Relaxed point defects in HfSnO3 (P21/c)

Each is one defect in a periodic cell, named by the atoms that it adds and removes. Nearby atoms may have rearranged, and its site needn't be the most stable one. Unless it was free, the lattice is the bulk crystal's, which may come from another functional.

N in place of one O atom (Hf16NO47Sn16, charge +3, atomic moments summing to 1.5 μB), loosely relaxed in r2SCAN+rVV10:
80
Lattice="1.2385 9.713 -5.6716 -1.2385 9.713 5.6716 9.8298 0 5.671" pbc="T T T"
O 1.643 8.834 -4.8
Hf 2.069 7.295 -3.419
Hf 1.99 12.247 -3.259
O 3.956 8.142 -3.022
O 2.577 5.773 -2.096
O 2.584 10.659 -2.093
O 0.952 8.217 -1.96
O 0.903 13.112 -1.915
Sn 4.479 9.745 -1.806
Hf 1.482 4.823 -0.624
Hf 1.465 9.706 -0.602
Hf 1.479 14.658 -0.583
O 3.308 13.644 -0.359
O 3.373 3.894 -0.327
O 3.331 8.828 -0.266
O 7.731 10.614 0.332
Hf 9.56 9.696 0.658
O 2.019 6.291 0.756
O 1.988 11.151 0.801
O 2.031 16.118 0.758
O 0.368 3.838 0.862
O 0.33 8.75 0.863
O 0.337 13.67 0.865
Sn 3.879 7.285 0.989
Sn 3.866 12.155 0.954
Sn 4.212 2.677 1.079
Sn 3.897 16.96 1.214
Sn 6.559 4.917 1.819
Sn 6.554 9.686 1.841
Sn 6.572 14.546 1.826
O 10.08 6.364 1.945
O 10.113 11.219 1.987
Hf 0.848 7.211 2.146
O 8.452 8.757 2.083
O 8.439 13.59 2.054
Hf 0.816 12.168 2.177
O 2.737 3.211 2.436
O 2.708 13.022 2.513
O 2.684 8.186 2.559
O 7.073 6.369 3.146
O 7.036 11.227 3.146
O 7.061 16.086 3.135
O 7.095 1.504 3.151
Hf 8.863 12.112 3.446
O 1.352 5.751 3.549
Hf 8.943 7.269 3.464
Sn 3.255 9.931 3.452
O 1.304 10.644 3.576
O -0.257 8.144 3.703
O -0.289 13.067 3.693
Sn 3.236 4.815 3.776
Sn 3.23 14.561 3.775
Sn 5.943 2.404 4.7
Sn 5.93 7.289 4.7
Sn 5.928 12.144 4.71
Sn 5.961 17.055 4.691
O 9.49 5.771 4.806
O 9.463 10.656 4.797
O 9.464 15.522 4.793
O 7.818 3.379 4.878
O 7.818 8.228 4.893
Hf 0.065 9.663 4.88
O 7.802 13.106 4.894
O 7.882 17.959 4.901
O 2.188 9.406 5.774
O 6.483 5.754 5.974
O 6.467 10.615 5.971
O 6.449 15.5 5.964
Hf 8.323 4.813 6.257
Hf 8.325 9.7 6.261
N 1.678 10.498 6.349
Hf 8.322 14.594 6.255
Sn 5.34 9.713 7.52
O 8.843 6.31 7.617
O 8.829 11.202 7.624
O 7.209 8.749 7.73
O 7.157 13.632 7.703
Hf 7.662 7.239 9.063
Hf 7.677 12.184 9.067
O 8.241 10.699 10.489

N in place of one O atom (Hf16NO47Sn16, atomic moments summing to 0.7 μB), loosely relaxed in r2SCAN+rVV10:
80
Lattice="1.2385 9.713 -5.6716 -1.2385 9.713 5.6716 9.8298 0 5.671" pbc="T T T"
O 1.586 8.77 -4.803
Hf 2.109 12.093 -3.492
Hf 2.104 7.295 -3.428
O 3.958 8.239 -3.12
O 2.61 5.827 -2.044
O 0.957 8.233 -1.956
O 2.585 10.692 -2.047
N 0.971 13.096 -1.957
Sn 4.484 9.743 -1.819
Hf 1.495 4.861 -0.606
Hf 1.476 9.714 -0.595
Hf 1.513 14.633 -0.551
O 3.352 3.95 -0.304
O 3.334 8.81 -0.299
O 3.352 13.675 -0.284
O 7.717 10.612 0.293
Hf 9.577 9.693 0.586
O 2.035 1.446 0.743
O 1.984 6.32 0.786
O 1.982 11.192 0.773
O 2.029 16.077 0.834
O 0.348 3.907 0.873
O 0.343 8.777 0.879
O 0.361 13.649 0.897
Sn 3.893 2.426 0.988
Sn 3.871 7.28 0.986
Sn 3.871 12.139 0.996
Sn 3.896 17.036 1.036
Sn 6.586 4.852 1.837
Sn 6.559 9.687 1.819
Sn 6.585 14.56 1.834
O 10.085 11.175 1.937
O 10.108 6.345 1.96
O 8.453 8.745 2.044
O 8.482 13.61 2.064
Hf 0.871 7.284 2.235
Hf 0.866 12.135 2.234
O 2.726 3.317 2.515
O 2.73 8.195 2.522
O 2.726 13.043 2.539
O 7.112 1.523 3.138
O 7.104 6.372 3.138
O 7.038 11.21 3.124
O 7.112 16.072 3.131
Hf 8.962 7.285 3.428
Hf 8.916 12.102 3.412
O 1.378 5.844 3.638
O 1.368 10.655 3.598
O -0.276 8.222 3.702
O -0.264 13.076 3.719
Sn 3.245 4.84 3.812
Sn 3.254 9.709 3.825
Sn 3.253 14.571 3.824
Sn 5.961 2.43 4.677
Sn 5.962 7.284 4.678
Sn 5.937 12.139 4.68
Sn 5.958 16.985 4.663
O 9.486 5.794 4.793
O 9.476 10.657 4.79
O 9.494 15.53 4.812
O 7.846 3.382 4.895
O 7.846 8.243 4.887
O 7.825 13.086 4.888
O 7.834 17.951 4.871
Hf 0.254 9.706 5.06
O 2.114 8.789 5.358
O 6.493 5.763 5.973
O 6.478 10.618 5.974
O 6.494 15.48 5.972
Hf 8.354 4.855 6.265
Hf 8.336 9.708 6.276
Hf 8.35 14.553 6.265
Sn 5.337 9.715 7.52
O 8.87 6.335 7.63
O 8.86 11.206 7.625
O 7.22 8.749 7.721
O 7.233 13.616 7.731
Hf 7.728 7.284 9.105
Hf 7.731 12.147 9.114
O 8.249 10.648 10.463

N in place of one O atom (Hf16NO47Sn16, charge +2, atomic moments summing to 0.8 μB), loosely relaxed in r2SCAN+rVV10:
80
Lattice="1.2385 9.713 -5.6716 -1.2385 9.713 5.6716 9.8298 0 5.671" pbc="T T T"
O 1.641 8.842 -4.791
Hf 2.115 7.332 -3.463
Hf 2.167 12.082 -3.116
O 2.651 5.814 -2.122
O 2.692 10.565 -1.991
O 0.922 13.165 -1.975
O 0.972 8.19 -1.942
Sn 4.578 9.582 -1.683
Hf 1.575 4.871 -0.74
Hf 1.467 14.646 -0.573
Hf 1.471 9.643 -0.545
O 3.497 4.122 -0.318
O 3.293 13.65 -0.296
O 3.316 8.69 -0.236
O 7.761 10.635 0.352
N 1.761 1.907 0.57
O 1.098 3.153 0.564
Hf 9.607 9.733 0.652
O 1.997 11.166 0.739
O 1.932 6.221 0.804
O 0.329 13.636 0.833
O 2.004 16.106 0.761
O 0.312 8.74 0.88
Sn 3.874 2.612 1.001
Sn 3.866 12.13 0.989
Sn 3.878 17.109 0.979
Sn 3.833 7.183 1.075
Sn 6.591 9.7 1.849
Sn 6.556 4.833 1.851
Sn 6.47 14.568 1.933
O 10.12 6.333 1.976
O 10.173 11.225 2.011
O 8.42 13.635 1.992
O 8.487 8.741 2.1
Hf 0.83 7.231 2.22
Hf 0.848 12.132 2.156
O 2.707 13.035 2.524
O 2.672 8.143 2.573
O 2.754 17.898 2.583
O 2.797 3.324 2.666
O 7.096 1.564 3.148
O 7.095 11.24 3.134
O 7.12 6.299 3.196
O 7.063 16.103 3.169
Hf 8.982 7.257 3.447
Hf 8.935 12.159 3.415
O 1.325 10.639 3.505
O 1.359 5.806 3.616
O -0.266 13.122 3.605
O -0.3 8.218 3.693
Sn 3.333 14.613 3.704
Sn 3.209 9.744 3.787
Sn 3.259 4.901 3.93
Sn 5.907 7.383 4.574
Sn 5.974 2.433 4.731
Sn 5.948 12.147 4.673
Sn 5.951 17.024 4.733
O 9.49 10.653 4.786
O 9.453 15.548 4.816
O 7.885 3.422 4.93
O 9.517 5.715 4.881
O 7.839 8.178 4.918
Hf 0.189 9.739 4.945
O 7.826 13.122 4.865
O 7.845 17.964 4.934
O 2.058 8.995 5.455
O 6.464 10.607 5.946
O 6.3 5.845 5.967
O 6.444 15.476 6.001
Hf 8.062 5.035 6.186
Hf 8.319 9.715 6.257
Hf 8.327 14.571 6.269
Sn 5.335 9.755 7.531
O 8.817 6.289 7.634
O 8.826 11.198 7.614
O 7.192 8.764 7.728
O 7.183 13.61 7.712
Hf 7.675 7.306 9.125
Hf 7.723 12.171 9.099
O 8.191 10.66 10.452
